Relaxed structures: P4/nmm ZrSiS(001) on Pm-3n Nb3Ge(100)

2 cells of ZrSiS(001) on 1 of Nb3Ge(100), with [1-10] along [010]; the film is strained by +2.4% and +2.4% in the plane and −1.5% along its normal. The learned potential PET-MAD placed the film on the substrate, for up to three pairs of terminations. DFT then relaxed up to 6 Å on each side of the interface, with the rest of the substrate held and the rest of the film rigid, and the same atoms of each slab alone.

The interface (5 Ge, 15 Nb, 8 S, 8 Si and 8 Zr atoms), relaxed in r2SCAN+rVV10:
44
Lattice="5.1336 0 0 0 5.1336 0 0 0 40.32" pbc="T T F"
Nb 3.904 0.002 6.737
Ge 2.569 2.573 6.722
Nb 1.235 5.131 6.734
Nb 0.003 2.568 7.715
Nb 2.567 1.281 9.152
Nb 2.567 3.854 9.154
Ge 0 5.132 9.219
Nb 5.133 2.565 10.404
Nb 1.283 0 11.709
Nb 3.85 0 11.709
Ge 2.567 2.567 11.709
Nb 0.001 2.566 12.996
Nb 2.571 1.282 14.252
Nb 2.568 3.846 14.253
Ge 0.003 5.132 14.339
Nb 0.004 2.566 15.543
Ge 2.571 2.562 16.696
Nb 1.252 5.128 16.962
Nb 3.892 5.128 16.962
Nb 0.006 2.559 17.993
S 1.322 1.121 19.471
S 3.828 3.998 19.471
Zr 3.858 1.255 20.49
Zr 1.294 3.863 20.49
Si 0.01 2.558 22.621
Si 2.577 2.558 22.633
Si 0.01 5.125 22.639
Si 2.577 5.125 22.63
Zr 1.294 1.275 24.812
Zr 3.86 3.842 24.812
S 3.86 1.274 25.663
S 1.293 3.841 25.663
S 1.292 1.275 27.617
S 3.859 3.842 27.617
Zr 3.86 1.274 28.468
Zr 1.294 3.841 28.468
Si 0.009 2.56 30.61
Si 2.578 2.559 30.612
Si 0.011 5.126 30.612
Si 2.576 5.127 30.61
Zr 1.294 1.279 32.754
Zr 3.861 3.845 32.754
S 3.859 1.278 33.664
S 1.292 3.845 33.664

The strained slab of P4/nmm ZrSiS(001) alone (8 S, 8 Si and 8 Zr atoms), relaxed in r2SCAN+rVV10:
24
Lattice="5.1336 0 0 0 5.1336 0 0 0 28" pbc="T T F"
S 1.293 1.259 6.898
S 3.86 3.826 6.898
Zr 3.86 1.259 7.843
Zr 1.293 3.826 7.843
Si 0.009 2.543 9.994
Si 2.576 2.543 9.994
Si 0.009 5.11 9.994
Si 2.576 5.109 9.994
Zr 1.293 1.259 12.178
Zr 3.86 3.826 12.178
S 3.859 1.259 13.03
S 1.292 3.826 13.03
S 1.292 1.259 14.984
S 3.859 3.826 14.984
Zr 3.86 1.258 15.835
Zr 1.293 3.825 15.835
Si 0.008 2.545 17.977
Si 2.577 2.544 17.979
Si 0.01 5.111 17.979
Si 2.575 5.111 17.977
Zr 1.294 1.263 20.121
Zr 3.86 3.83 20.121
S 3.858 1.262 21.031
S 1.291 3.829 21.031

The interface (5 Ge, 15 Nb, 8 S, 8 Si and 8 Zr atoms), relaxed in r2SCAN+rVV10:
44
Lattice="5.1336 0 0 0 5.1336 0 0 0 40.96" pbc="T T F"
Nb 5.125 2.557 6.788
Nb 2.565 3.801 8.048
Ge 5.128 5.129 8.001
Nb 2.564 1.328 8.058
Nb 0.004 2.564 9.184
Nb 1.292 5.132 10.533
Nb 3.844 5.132 10.536
Ge 2.57 2.565 10.623
Nb 0.003 2.566 11.822
Ge 0 0 13.122
Nb 2.567 1.283 13.122
Nb 2.567 3.85 13.122
Nb 0.019 2.567 14.458
Nb 1.284 0 15.649
Nb 3.848 0 15.631
Ge 2.589 2.567 15.691
Nb 0.026 2.567 17.2
Ge 5.125 0 17.957
Nb 2.61 1.297 18.233
Nb 2.609 3.836 18.233
S 4.032 2.567 20.094
S 1.624 0 20.28
Zr 4.1 0 21.135
Zr 1.533 2.567 21.119
Si 0.256 1.281 23.267
Si 2.833 1.293 23.268
Si 2.833 3.84 23.268
Si 0.256 3.853 23.267
Zr 1.551 0 25.447
Zr 4.118 2.567 25.447
S 1.55 2.566 26.298
S 4.117 5.133 26.298
S 1.55 0 28.252
S 4.116 2.567 28.252
Zr 1.551 2.566 29.104
Zr 4.118 5.132 29.104
Si 0.266 1.285 31.245
Si 2.835 1.284 31.247
Si 0.268 3.851 31.247
Si 2.833 3.852 31.245
Zr 1.551 0.004 33.389
Zr 4.118 2.571 33.389
S 4.116 0.003 34.299
S 1.549 2.57 34.299
